Relaxed structures from a DFT study of interstitial H at the coincidence interface of Al-terminated θ-CuAl2(001) with O-terminated α-quartz SiO2(0001)

They can include metastable forms and reference structures, such as a clean host or a free molecule. Learned potentials proposed many of the starting structures, and made any amorphous part.

A periodic cell (Al60Cu30HO60Si25), relaxed in r2SCAN with the first 33 atoms held:
176
Lattice="6.0007 6.0007 0 -12.0015 6.0007 0 0.1169 0.6609 22.6178" pbc="T T T"
Al 0.619 3.66 0.053
Al -5.55 5.508 0.087
Al 3.239 3.536 0.199
Al -7.924 4.222 0.271
Cu -5.971 8.107 0.367
Cu 0.267 1.267 0.821
Al 4.254 6.035 0.824
Al -0.19 6.169 0.822
Cu -5.81 2.96 0.87
Al -7.875 6.956 1.012
Cu -3.74 4.125 1.244
Al -4.161 9.247 1.242
Si 0.973 8.276 19.82
Si -8.948 5.575 20.029
Si -3.844 6.82 20.084
Si -0.735 3.488 20.204
Si -7.188 10.127 20.227
O -0.461 8.734 20.315
O -10.153 6.341 20.795
O -2.442 6.659 20.939
O -5.091 6.608 21.023
O 2.003 7.923 21.016
O -8.457 9.69 21.11
O -2.273 10.514 21.092
O 0.512 3.317 21.195
O -2.027 3.926 21.155
Al -1.923 8.589 21.187
O -5.868 10.186 21.176
Cu -9.641 8.009 22.038
Al -5.25 11.638 22.083
Al -3.192 2.905 22.272
Al -2.028 5.475 22.258
Cu 2.129 6.307 22.436
Cu -1.996 7.816 1.079
Cu -9.872 5.687 1.424
Cu -4.157 6.721 1.73
Cu -1.148 3.529 1.752
Cu 1.953 7.003 1.818
Cu -7.152 9.66 1.941
Al -2.202 5.608 2.862
Al 0.845 4.736 2.986
Al -5.22 4.739 3.055
Al -6.09 7.638 3.063
Al -0.183 7.646 3.114
Al -0.258 1.571 3.171
Al -9.245 8.788 3.195
Al -3.202 2.805 3.281
Al 3.819 5.58 3.333
Al -8.038 5.699 3.279
Al -3.014 8.514 3.332
Al -5.035 10.469 3.37
Cu -10.165 6.642 4.155
Cu -1.071 9.651 4.205
Cu -1.094 3.656 4.265
Cu -4.114 6.593 4.309
Cu 1.861 6.669 4.297
Cu -7.114 9.592 4.374
Al -2.058 1.596 5.527
Al 0.953 2.64 5.492
Al -5.03 2.695 5.479
Al -3.113 4.617 5.486
Al -6.122 5.677 5.493
Al -0.113 5.65 5.453
Al -2.026 7.485 5.542
Al -8.112 7.564 5.481
Al -5.065 8.625 5.547
Al -3.173 10.534 5.471
Al 2.826 4.556 5.614
Al -6.191 11.677 5.553
Cu -1.081 9.585 6.558
Cu -1.079 3.614 6.667
Cu -10.129 6.576 6.663
Cu -4.076 6.602 6.758
Cu 1.953 6.649 6.769
Cu -7.127 9.567 6.764
Al -7.984 5.643 7.637
Al -0.158 7.458 7.745
Al -4.948 4.518 7.821
Al 0.971 4.586 7.78
Al -2.132 5.613 7.949
Al -6.093 7.515 7.864
Al -3.092 8.635 7.885
Al -5.11 10.512 7.893
Al -0.024 1.592 8.027
Al -3.014 2.636 7.965
Al 3.992 5.623 7.994
Al -9.162 8.574 7.976
Cu -0.961 9.497 8.866
Cu -0.994 3.727 9.064
Cu -10 6.343 9.086
Cu -6.985 9.414 9.177
Cu 2.006 6.565 9.28
Cu -4.11 6.784 9.31
Al -8.523 4.687 10.115
Al -7.921 7.252 10.062
Al 0.837 8.606 10.098
Al -5.928 5.358 10.218
Al 0.948 4.296 10.434
Al -2.093 7.918 10.406
Al -5.605 11.131 10.603
Al -2.296 2.647 10.664
Al -5.529 8.194 10.822
Al 1.61 1.884 10.922
Al -1.587 5.381 10.896
H 4.708 4.999 11.233
Al 3.245 5.849 11.168
O -5.222 3.988 11.424
O -2.465 9.52 11.554
O -8.771 7.659 11.73
O -4.952 9.786 11.719
O -2.667 4.112 11.827
O -11.395 6.59 11.819
O -1.841 1.359 11.861
O -0.047 5.103 11.865
O -6.272 7.687 12.372
Si -4.116 4.232 12.61
O 2.385 5.68 12.66
Si -3.639 9.605 12.688
Si -0.595 0.957 12.869
Si -7.73 7.923 12.966
Si 0.878 5.591 13.133
O -4.334 5.704 13.204
O -3.549 8.216 13.478
O -8.007 9.417 13.526
O -0.204 2.272 13.674
O 0.27 7.002 13.669
O -3.564 10.866 13.665
O -4.216 3.132 13.778
O 5.198 5.723 13.87
O -8.037 6.92 14.191
O 0.873 4.529 14.347
Si -3.894 6.849 14.258
Si -7.387 10.411 14.629
Si 1.014 8.024 14.684
Si 0.01 3.3 14.897
Si -8.832 5.698 14.85
O -2.566 6.31 15.003
O -5.063 7.163 15.315
O -1.411 3.898 15.35
O -6.224 9.579 15.415
O 2.086 7.183 15.543
O -7.797 4.706 15.561
O -0.076 8.722 15.641
O 3.521 4.904 15.69
O -9.939 6.245 15.884
O 0.765 2.551 16.091
Si -2.076 5.187 16.065
Si -5.725 8.29 16.268
Si 2.688 6.021 16.502
Si -0.935 9.759 16.526
O -3.374 4.541 16.767
Si -10.546 7.346 16.909
O -1.019 5.932 17.034
O -6.92 7.517 17.036
O 1.507 5.21 17.266
O -4.604 8.82 17.307
O -5.934 4.673 17.401
O 3.689 6.797 17.497
O -1.977 8.964 17.488
O -11.687 6.635 17.799
O -9.371 7.978 17.83
Si -4.425 4.662 17.975
Si 0.199 5.71 18.09
Si -3.383 9.236 18.242
Si -7.839 7.804 18.343
Si 4.895 6.798 18.565
O -4.029 6.064 18.687
O -3.487 10.764 18.725
O 0.708 7.051 18.796
O -4.26 3.45 18.997
O -7.135 9.108 18.97
O -0.38 4.664 19.158
O -1.133 2.182 19.375
O -7.847 6.623 19.455
O 4.656 5.615 19.614
O -3.421 8.393 19.673

A periodic cell (Al60Cu30HO60Si25), relaxed in r2SCAN with the first 33 atoms held:
176
Lattice="6.0007 6.0007 0 -12.0015 6.0007 0 0.1169 0.6609 22.6178" pbc="T T T"
Al 0.619 3.66 0.053
Al -5.55 5.508 0.087
Al 3.239 3.536 0.199
Al -7.924 4.222 0.271
Cu -5.971 8.107 0.367
Cu 0.267 1.267 0.821
Al 4.254 6.035 0.824
Al -0.19 6.169 0.822
Cu -5.81 2.96 0.87
Al -7.875 6.956 1.012
Cu -3.74 4.125 1.244
Al -4.161 9.247 1.242
Si 0.973 8.276 19.82
Si -8.948 5.575 20.029
Si -3.844 6.82 20.084
Si -0.735 3.488 20.204
Si -7.188 10.127 20.227
O -0.461 8.734 20.315
O -10.153 6.341 20.795
O -2.442 6.659 20.939
O -5.091 6.608 21.023
O 2.003 7.923 21.016
O -8.457 9.69 21.11
O -2.273 10.514 21.092
O 0.512 3.317 21.195
O -2.027 3.926 21.155
Al -1.923 8.589 21.187
O -5.868 10.186 21.176
Cu -9.641 8.009 22.038
Al -5.25 11.638 22.083
Al -3.192 2.905 22.272
Al -2.028 5.475 22.258
Cu 2.129 6.307 22.436
Cu -2.006 7.807 1.082
Cu -9.871 5.682 1.408
Cu -1.142 3.6 1.744
Cu -4.202 6.749 1.766
Cu 1.932 7.018 1.813
Cu -7.156 9.688 1.956
Al -2.227 5.656 2.866
Al 0.854 4.771 2.985
Al -5.19 4.762 3.099
Al -6.135 7.687 3.113
Al -0.207 7.707 3.113
Al -0.267 1.639 3.155
Al -9.241 8.827 3.202
Al -3.193 2.825 3.253
Al 3.804 5.631 3.34
Al -8.083 5.739 3.289
Al -2.998 8.557 3.333
Al -5.044 10.502 3.381
Cu -7.089 3.722 4.224
Cu -1.115 3.741 4.238
Cu -10.186 6.694 4.163
Cu -4.145 6.678 4.347
Cu 1.828 6.725 4.288
Cu -7.142 9.661 4.427
Al -2.075 1.666 5.471
Al 0.916 2.698 5.453
Al -5.055 2.78 5.462
Al -3.127 4.701 5.479
Al -0.153 5.73 5.452
Al -6.165 5.771 5.489
Al -8.156 7.664 5.528
Al -3.191 10.617 5.505
Al -6.208 11.756 5.524
Al 2.766 4.613 5.608
Al -2.066 7.584 5.584
Al -5.118 8.708 5.611
Cu -1.086 3.684 6.637
Cu -1.112 9.689 6.579
Cu -10.166 6.663 6.692
Cu 1.928 6.713 6.744
Cu -4.142 6.712 6.796
Cu -7.171 9.709 6.876
Al -7.946 5.805 7.665
Al -0.154 7.582 7.738
Al -3.144 2.81 7.789
Al -5.039 4.667 7.84
Al 0.874 4.743 7.912
Al -2.163 5.724 7.931
Al -3.127 8.71 7.932
Al -5.089 10.567 7.875
Al 0.113 1.871 8.068
Al 3.751 5.618 8.062
Al -6.085 7.769 8.07
Al -9.194 8.691 8.055
H 4.968 6.712 8.453
Cu -0.994 9.576 8.875
Cu -1.204 3.765 9.007
Cu -10.015 6.395 9.102
Cu 1.969 6.922 9.243
Cu -4.118 6.791 9.373
Cu -7.197 9.728 9.445
Al -8.578 4.709 10.106
Al -7.951 7.299 10.089
Al -5.97 5.372 10.27
Al 0.528 8.513 10.322
Al -2.14 7.942 10.417
Al 0.643 3.986 10.462
Al -2.467 2.477 10.569
Al -5.533 11.111 10.605
Al -1.755 5.316 10.83
Al 3.333 5.576 10.789
Al -5.576 8.169 10.877
Al -10.42 7.761 11.033
O -5.361 3.975 11.523
O -2.484 9.549 11.559
O -2.782 3.985 11.747
O 4.119 7.13 11.714
O -4.964 9.74 11.733
O -0.213 5.005 11.809
O -8.794 7.585 11.8
O -11.427 6.474 11.909
O 2.307 5.331 12.188
O -6.282 7.662 12.441
Si -4.164 4.176 12.622
Si -3.646 9.573 12.699
Si -0.713 0.871 12.843
Si 0.907 5.442 12.931
Si -7.748 7.854 13.029
O -4.29 5.661 13.213
O 0.455 6.889 13.526
O -3.523 8.172 13.463
O -0.439 2.226 13.634
O -8.068 9.33 13.601
O -3.608 10.819 13.696
O -4.211 3.095 13.811
O 5.073 5.65 13.857
O 0.948 4.387 14.157
O -8.027 6.832 14.242
Si -3.855 6.81 14.26
Si 1.057 7.907 14.639
Si -7.408 10.33 14.668
Si 0.038 3.236 14.807
Si -8.811 5.593 14.876
O -2.515 6.283 14.991
O -5.014 7.124 15.33
O -1.277 3.928 15.408
O -6.194 9.53 15.4
O -7.75 4.557 15.479
O 2.141 7.084 15.497
O -0.081 8.537 15.6
O 3.542 4.808 15.777
O 0.874 2.428 15.907
O -9.871 6.103 15.974
Si -2.016 5.192 16.082
Si -5.686 8.254 16.272
Si 2.701 5.962 16.525
Si -0.889 9.638 16.475
O -3.298 4.524 16.789
Si -10.506 7.295 16.874
O -1.013 5.986 17.063
O -6.88 7.491 17.052
O -5.868 4.583 17.294
O 1.488 5.179 17.264
O -4.569 8.813 17.297
O 3.676 6.776 17.513
O -1.942 8.931 17.494
O -11.693 6.671 17.768
O -9.353 7.972 17.792
Si -4.395 4.645 17.957
Si 0.203 5.714 18.104
Si -3.35 9.227 18.237
Si -7.829 7.8 18.335
Si 4.901 6.803 18.561
O -4.057 6.058 18.683
O -3.464 10.754 18.721
O 0.739 7.046 18.799
O -4.255 3.451 19.003
O -7.141 9.114 18.962
O -0.388 4.669 19.162
O -1.135 2.187 19.367
O -7.851 6.628 19.456
O 4.684 5.618 19.612
O -3.411 8.389 19.669

A periodic cell (Al60Cu30HO60Si25), relaxed in r2SCAN with the first 33 atoms held:
176
Lattice="6.0007 6.0007 0 -12.0015 6.0007 0 0.1169 0.6609 22.6178" pbc="T T T"
Al 0.619 3.66 0.053
Al -5.55 5.508 0.087
Al 3.239 3.536 0.199
Al -7.924 4.222 0.271
Cu -5.971 8.107 0.367
Cu 0.267 1.267 0.821
Al 4.254 6.035 0.824
Al -0.19 6.169 0.822
Cu -5.81 2.96 0.87
Al -7.875 6.956 1.012
Cu -3.74 4.125 1.244
Al -4.161 9.247 1.242
Si 0.973 8.276 19.82
Si -8.948 5.575 20.029
Si -3.844 6.82 20.084
Si -0.735 3.488 20.204
Si -7.188 10.127 20.227
O -0.461 8.734 20.315
O -10.153 6.341 20.795
O -2.442 6.659 20.939
O -5.091 6.608 21.023
O 2.003 7.923 21.016
O -8.457 9.69 21.11
O -2.273 10.514 21.092
O 0.512 3.317 21.195
O -2.027 3.926 21.155
Al -1.923 8.589 21.187
O -5.868 10.186 21.176
Cu -9.641 8.009 22.038
Al -5.25 11.638 22.083
Al -3.192 2.905 22.272
Al -2.028 5.475 22.258
Cu 2.129 6.307 22.436
Cu -2.007 7.808 1.089
Cu -9.87 5.68 1.409
Cu -1.143 3.577 1.75
Cu -4.201 6.747 1.763
Cu 1.934 7.029 1.808
Cu -7.158 9.684 1.967
Al -2.23 5.649 2.86
Al 0.851 4.778 2.972
Al -5.189 4.764 3.098
Al -6.131 7.684 3.119
Al -0.209 7.704 3.109
Al -0.262 1.62 3.167
Al 2.756 2.837 3.234
Al -3.197 2.829 3.26
Al 3.803 5.619 3.348
Al -8.083 5.733 3.291
Al -3.007 8.557 3.34
Al -5.038 10.497 3.393
Cu -7.088 3.716 4.226
Cu -1.106 3.727 4.238
Cu -10.181 6.691 4.181
Cu 1.832 6.725 4.279
Cu -4.148 6.675 4.359
Cu -7.136 9.66 4.447
Al -0.155 5.734 5.43
Al -2.068 1.657 5.493
Al 0.927 2.694 5.494
Al -5.053 2.772 5.451
Al -3.129 4.696 5.471
Al -6.168 5.76 5.493
Al -8.142 7.649 5.534
Al -3.187 10.608 5.512
Al -2.077 7.572 5.588
Al -5.108 8.708 5.617
Al -6.198 11.746 5.574
Al 2.778 4.613 5.65
Cu -1.094 3.71 6.623
Cu -1.118 9.674 6.577
Cu -10.13 6.645 6.699
Cu 1.908 6.715 6.724
Cu -4.155 6.699 6.82
Cu -7.181 9.676 6.895
Al -7.928 5.786 7.695
Al -0.17 7.566 7.725
Al -3.093 2.748 7.804
Al -5.014 4.592 7.767
Al 0.866 4.755 7.874
Al -2.159 5.693 7.939
Al -3.123 8.695 7.94
Al -5.11 10.581 7.887
Al -0.048 1.678 7.996
Al 3.946 5.819 7.971
Al -9.297 8.738 7.969
Al -6.071 7.761 8.102
Cu -0.966 9.569 8.882
Cu -1.156 3.714 8.999
Cu -10.003 6.4 9.107
Cu 1.984 6.849 9.221
Cu -4.106 6.767 9.406
Cu -7.203 9.812 9.423
Al -8.03 7.495 10.001
Al -8.533 4.733 10.117
Al -5.791 5.218 10.259
Al 0.513 8.386 10.345
Al 0.72 4.061 10.426
Al -2.129 7.936 10.421
Al -2.432 2.446 10.549
Al -5.529 11.151 10.598
Al -1.732 5.286 10.813
Al 3.351 5.546 10.775
Al -5.541 8.218 10.823
H -7.297 5.856 10.887
Al -10.462 7.791 11.015
O -5.304 3.885 11.535
O -2.468 9.565 11.56
O 4.124 7.12 11.711
O -8.801 7.651 11.743
O -4.956 9.758 11.715
O -2.738 3.96 11.752
O -0.179 5.027 11.786
O -11.419 6.492 11.921
O 2.34 5.326 12.204
O -6.296 7.645 12.332
Si -4.112 4.135 12.636
Si -3.644 9.571 12.686
Si -0.716 0.873 12.848
Si 0.929 5.443 12.927
Si -7.739 7.858 12.971
O -4.279 5.625 13.212
O -3.54 8.15 13.417
O 0.474 6.889 13.526
O -0.448 2.229 13.639
O -8.023 9.321 13.586
O -3.62 10.795 13.708
O -4.155 3.07 13.835
O 5.078 5.656 13.867
O 0.953 4.381 14.148
O -8.018 6.807 14.159
Si -3.862 6.801 14.241
Si 1.07 7.899 14.65
Si -7.398 10.328 14.666
Si 0.031 3.244 14.803
Si -8.804 5.6 14.854
O -2.525 6.304 14.999
O -5.032 7.13 15.296
O -1.286 3.95 15.383
O -6.184 9.543 15.411
O -7.742 4.579 15.479
O 2.126 7.066 15.525
O -0.078 8.552 15.583
O 3.53 4.786 15.763
O 0.853 2.446 15.921
O -9.854 6.145 15.945
Si -2.012 5.207 16.078
Si -5.68 8.254 16.266
Si 2.708 5.94 16.534
Si -0.882 9.65 16.466
O -3.283 4.531 16.796
Si -10.501 7.312 16.869
O -0.99 5.99 17.05
O -6.875 7.493 17.046
O -5.856 4.589 17.284
O 1.504 5.159 17.291
O -4.551 8.796 17.285
O 3.701 6.756 17.501
O -1.931 8.94 17.487
O -11.672 6.667 17.77
O -9.346 7.987 17.785
Si -4.388 4.646 17.957
Si 0.211 5.711 18.108
Si -3.341 9.225 18.233
Si -7.825 7.803 18.331
Si 4.917 6.799 18.558
O -4.056 6.059 18.684
O -3.463 10.752 18.719
O 0.743 7.046 18.797
O -4.255 3.45 19.001
O -7.135 9.114 18.962
O -0.398 4.675 19.164
O -1.126 2.188 19.359
O -7.853 6.628 19.449
O 4.691 5.619 19.613
O -3.406 8.387 19.664

A slab (Al60Cu30HO60Si25, net moment 0.7 μB), relaxed in r2SCAN with the first 33 atoms held:
176
Lattice="6.0007 6.0007 0 -12.0015 6.0007 0 0 0 34.44" pbc="T T F"
Si 0.973 8.276 14.96
Si -8.948 5.575 15.169
Si -3.844 6.82 15.224
Si -0.735 3.488 15.343
Si -7.188 10.127 15.366
O -0.461 8.734 15.455
O -10.153 6.341 15.935
O -2.442 6.659 16.078
O 3.544 3.689 16.25
O -8.274 4.513 16.232
O -5.091 6.608 16.162
O 2.003 7.923 16.155
O 0.512 3.317 16.334
O -2.027 3.926 16.295
Al -1.923 8.589 16.326
O -5.868 10.186 16.315
Al -11.251 5.637 17.222
Cu -9.641 8.009 17.177
Al -3.192 2.905 17.411
Al -2.028 5.475 17.397
Cu 2.129 6.307 17.576
Al 0.736 4.32 17.81
Al -5.433 6.169 17.845
Al 3.356 4.197 17.956
Al -7.807 4.883 18.028
Cu -5.854 8.768 18.124
Cu 0.384 1.928 18.578
Cu -5.693 3.621 18.627
Al 4.371 6.695 18.581
Al -0.073 6.829 18.58
Al -7.758 7.617 18.769
Cu -3.624 4.786 19.001
Al -4.044 9.908 18.999
H -3.695 10.519 6.045
O -3.455 9.675 6.446
O -3.387 3.827 6.515
O 5.355 6.306 6.528
O -8.588 7.561 6.653
O 1.872 5.76 6.759
O -11.15 6.189 7.092
O -2.197 4.087 7.577
O -6.156 7.955 7.635
Si -4.014 9.377 7.91
O 2.835 6.012 8.021
Si -7.808 7.844 7.996
Si -0.385 0.526 8.107
Si -3.742 4.09 8.072
O -5.673 9.258 8.081
Si 1.285 5.55 8.255
O -3.383 7.968 8.412
O -4.395 5.472 8.555
O -0.475 1.96 8.807
O -8.168 9.192 8.842
O 0.958 4.123 8.865
O 0.337 6.671 8.933
O -4.287 2.925 9.014
O -3.684 10.539 8.988
O -8.013 6.631 9.076
O 5.303 5.475 9.256
Si -3.842 6.763 9.364
Si 0.039 3.14 9.757
Si -8.838 5.545 9.904
Si 0.935 7.834 9.9
Si -7.461 10.2 9.863
O -2.55 6.277 10.216
O -1.217 3.975 10.332
O -4.996 7.227 10.398
O -0.242 8.546 10.728
O -7.781 4.69 10.77
O 3.352 4.824 10.776
O -9.88 6.239 10.942
O 1.962 7.11 10.91
O -6.435 9.453 10.871
O 0.883 2.557 11.013
Si -1.916 5.156 11.171
Si -5.668 8.192 11.481
Si -6.891 3.702 11.637
Si 2.709 5.931 11.724
Si -10.456 7.386 11.908
O -3.093 4.435 12.023
O -0.847 5.906 12.124
O -6.719 7.308 12.348
O -5.723 4.553 12.369
O -4.503 8.763 12.46
O 1.628 5.104 12.624
O 3.807 6.71 12.609
O -1.868 9.002 12.748
O -9.249 7.987 12.832
O 0.421 0.767 12.91
Si -4.285 4.612 13.084
Si 0.266 5.682 13.269
Si -3.321 9.235 13.398
Si -7.778 7.768 13.473
Si -1.002 0.803 13.675
O -3.998 6.036 13.836
O -9.494 4.76 13.885
O 0.729 7.049 13.957
O -7.131 9.102 14.121
O -4.231 3.456 14.189
O -0.417 4.71 14.356
O -1.117 2.177 14.521
O -7.869 6.653 14.657
O 4.769 5.628 14.757
O -3.403 8.4 14.853
Cu -1.886 8.473 18.867
Cu -9.753 6.346 19.189
Cu -1.035 4.271 19.515
Cu -4.09 7.399 19.542
Cu 2.037 7.694 19.586
Cu -7.026 10.354 19.697
Al -2.117 6.318 20.628
Al 0.945 5.436 20.756
Al -6.023 8.335 20.85
Al -0.189 2.29 20.899
Al 2.867 3.5 20.922
Al -5.123 5.413 20.865
Al -0.109 8.397 20.877
Al -3.11 3.508 21.032
Al 3.901 6.302 21.072
Al -7.958 6.366 21.063
Al -2.882 9.224 21.11
Al -4.9 11.162 21.144
Cu -10.081 7.373 21.898
Cu -1.021 4.394 22.005
Cu 1.915 7.401 22.038
Cu -6.996 4.37 22.103
Cu -4.045 7.324 22.096
Cu -7.019 10.319 22.119
Al 1.009 3.383 23.193
Al -3.05 5.336 23.242
Al -0.076 6.394 23.222
Al -8.036 8.297 23.236
Al -0.096 0.412 23.265
Al -2.003 2.323 23.259
Al -4.989 3.436 23.294
Al -9.075 5.294 23.316
Al 2.88 5.279 23.32
Al -6.079 6.404 23.319
Al -4.989 9.366 23.325
Al -1.964 8.286 23.392
Cu -1.021 4.354 24.422
Cu -10.057 7.346 24.429
Cu 1.963 7.357 24.447
Cu -7.029 4.359 24.538
Cu -4.042 7.342 24.515
Cu -7.043 10.333 24.501
Al -0.088 2.297 25.599
Al -3.08 3.413 25.616
Al 2.895 3.377 25.639
Al 1.013 5.301 25.613
Al -1.97 6.384 25.637
Al 4.006 6.399 25.64
Al -4.986 5.298 25.698
Al -8.009 6.418 25.657
Al -6.101 8.303 25.691
Al -0.069 8.294 25.669
Al -3.095 9.406 25.708
Al -4.999 11.306 25.651
Cu -1.03 4.336 26.878
Cu 1.974 7.349 26.908
Cu -10.064 7.351 26.918
Cu -7.055 10.357 26.945
Cu -7.036 4.342 26.994
Cu -4.046 7.349 26.977
Al -0.13 0.431 27.884
Al -1.964 2.288 27.869
Al -4.91 3.433 27.893
Al 1.018 3.426 27.873
Al -9.133 5.288 27.909
Al -3.077 5.26 27.892
Al 2.853 5.265 27.874
Al -0.047 6.346 27.916
Al -6.182 6.479 27.895
Al -1.896 8.19 27.88
Al -8.029 8.312 27.921
Al -4.965 9.455 27.913

A slab (Al60Cu30HO60Si25, net moment 0.7 μB), relaxed in r2SCAN with the first 33 atoms held:
176
Lattice="6.0007 6.0007 0 -12.0015 6.0007 0 0 0 34.44" pbc="T T F"
Si 0.973 8.276 14.96
Si -8.948 5.575 15.169
Si -3.844 6.82 15.224
Si -0.735 3.488 15.343
Si -7.188 10.127 15.366
O -0.461 8.734 15.455
O -10.153 6.341 15.935
O -2.442 6.659 16.078
O 3.544 3.689 16.25
O -8.274 4.513 16.232
O -5.091 6.608 16.162
O 2.003 7.923 16.155
O 0.512 3.317 16.334
O -2.027 3.926 16.295
Al -1.923 8.589 16.326
O -5.868 10.186 16.315
Al -11.251 5.637 17.222
Cu -9.641 8.009 17.177
Al -3.192 2.905 17.411
Al -2.028 5.475 17.397
Cu 2.129 6.307 17.576
Al 0.736 4.32 17.81
Al -5.433 6.169 17.845
Al 3.356 4.197 17.956
Al -7.807 4.883 18.028
Cu -5.854 8.768 18.124
Cu 0.384 1.928 18.578
Cu -5.693 3.621 18.627
Al 4.371 6.695 18.581
Al -0.073 6.829 18.58
Al -7.758 7.617 18.769
Cu -3.624 4.786 19.001
Al -4.044 9.908 18.999
H -8.31 8.561 5.986
O -0.931 0.697 6.518
O -3.381 9.853 6.543
O -3.282 3.967 6.56
O -8.442 7.815 6.573
O 1.646 5.64 6.753
O 0.615 0.671 6.986
O -5.681 8.939 7.499
O -2.189 4.073 7.743
Si -4.054 9.244 7.838
O 2.679 5.767 7.977
Si -7.818 7.762 8.036
Si -0.576 0.563 8.085
Si -3.775 4.014 8.101
O -6.145 7.663 8.078
Si 1.122 5.36 8.262
O -3.47 7.822 8.381
O -4.457 5.316 8.737
O -4.404 2.724 8.792
O 0.781 3.895 8.774
O -8.316 6.423 8.782
O -6.717 11.225 8.931
O -8.247 9.033 8.957
O -0.771 1.77 9.132
O 0.265 6.47 9.064
O -3.884 10.292 9.098
Si -3.875 6.677 9.412
Si -0.071 3.026 9.84
Si -8.976 5.399 9.825
Si -7.485 10.143 9.825
Si 0.889 7.75 9.857
O -2.518 6.262 10.201
O -1.213 3.954 10.474
O -4.933 7.16 10.533
O -7.776 4.688 10.648
O 3.415 4.902 10.732
O -0.241 8.543 10.681
O -6.395 9.432 10.789
O -9.903 6.173 10.922
O 1.989 7.162 10.881
O 0.902 2.513 11.028
Si -1.937 5.176 11.217
Si -5.671 8.19 11.497
Si -6.921 3.703 11.565
Si 2.709 5.969 11.693
Si -10.465 7.317 11.904
O -3.152 4.467 12.021
O -0.899 5.955 12.183
O -6.76 7.326 12.333
O -5.782 4.546 12.357
O 1.599 5.122 12.538
O -4.576 8.812 12.518
O 3.777 6.721 12.632
O -1.921 9.007 12.662
O -9.278 7.927 12.845
O 0.395 0.707 12.896
Si -4.345 4.627 13.078
Si 0.265 5.688 13.263
Si -3.334 9.242 13.39
Si -7.799 7.762 13.48
Si -1.014 0.795 13.679
O -4.046 6.049 13.835
O -9.478 4.768 13.88
O 0.761 7.032 13.972
O -7.165 9.111 14.112
O -4.261 3.47 14.184
O -0.388 4.697 14.35
O -1.105 2.176 14.517
O -7.861 6.657 14.675
O 4.757 5.631 14.772
O -3.385 8.399 14.845
Cu -1.886 8.473 18.867
Cu -9.753 6.346 19.189
Cu -1.035 4.27 19.515
Cu -4.09 7.399 19.542
Cu 2.036 7.693 19.586
Cu -7.026 10.354 19.697
Al -2.117 6.317 20.629
Al 0.945 5.435 20.756
Al -6.023 8.334 20.85
Al -0.189 2.289 20.899
Al 2.867 3.499 20.921
Al -5.123 5.413 20.864
Al -0.109 8.397 20.877
Al -3.11 3.507 21.032
Al 3.901 6.301 21.072
Al -7.959 6.366 21.063
Al -2.882 9.223 21.11
Al -4.901 11.162 21.144
Cu -10.081 7.372 21.898
Cu -1.022 4.393 22.005
Cu 1.915 7.4 22.038
Cu -6.997 4.369 22.103
Cu -4.046 7.323 22.096
Cu -7.019 10.318 22.119
Al 1.008 3.383 23.193
Al -3.051 5.335 23.242
Al -0.076 6.394 23.222
Al -8.036 8.296 23.236
Al -0.096 0.411 23.265
Al -2.003 2.322 23.259
Al -4.989 3.435 23.293
Al -9.075 5.294 23.316
Al 2.879 5.278 23.32
Al -6.079 6.404 23.319
Al -4.989 9.365 23.325
Al -1.964 8.285 23.392
Cu -1.022 4.353 24.422
Cu -10.057 7.345 24.43
Cu 1.963 7.356 24.447
Cu -7.029 4.358 24.537
Cu -4.042 7.341 24.515
Cu -7.044 10.332 24.5
Al -0.089 2.296 25.599
Al -3.08 3.412 25.616
Al 2.895 3.376 25.639
Al 1.013 5.301 25.613
Al -1.97 6.384 25.637
Al 4.006 6.398 25.64
Al -4.986 5.298 25.698
Al -8.01 6.417 25.657
Al -6.102 8.302 25.691
Al -0.07 8.293 25.669
Al -3.096 9.406 25.708
Al -4.999 11.305 25.651
Cu -1.031 4.335 26.878
Cu -10.064 7.35 26.918
Cu 1.973 7.348 26.908
Cu -7.055 10.356 26.945
Cu -7.036 4.341 26.993
Cu -4.046 7.348 26.977
Al -0.131 0.43 27.884
Al -1.964 2.287 27.869
Al -4.91 3.432 27.893
Al 1.018 3.425 27.873
Al -9.133 5.287 27.909
Al -3.077 5.259 27.892
Al 2.853 5.264 27.873
Al -0.047 6.345 27.916
Al -6.183 6.478 27.895
Al -1.896 8.189 27.88
Al -8.03 8.311 27.921
Al -4.966 9.454 27.913
